Relaxed crystal structures

LiVO3 (P-1), relaxed in r2SCAN:
{"group": "P-1", "cell": {"a": 7.369, "b": 6.388, "c": 5.748, "alpha": 106.77, "beta": 109.22, "gamma": 79.64}, "sites": [["Li", "2i", 0.8577, 0.1001, 0.2615], ["Li", "2i", 0.2378, 0.7526, 0.2547], ["V", "2i", 0.8266, 0.6075, 0.2233], ["V", "2i", 0.3847, 0.2185, 0.2943], ["O", "2i", 0.0195, 0.2034, 0.6919], ["O", "2i", 0.7174, 1.0099, 0.8676], ["O", "2i", 0.69, 0.5819, 0.8951], ["O", "2i", 0.3337, 0.3275, 0.5885], ["O", "2i", 0.9409, 0.3638, 0.2267], ["O", "2i", 0.6216, 0.1682, 0.3714]]}
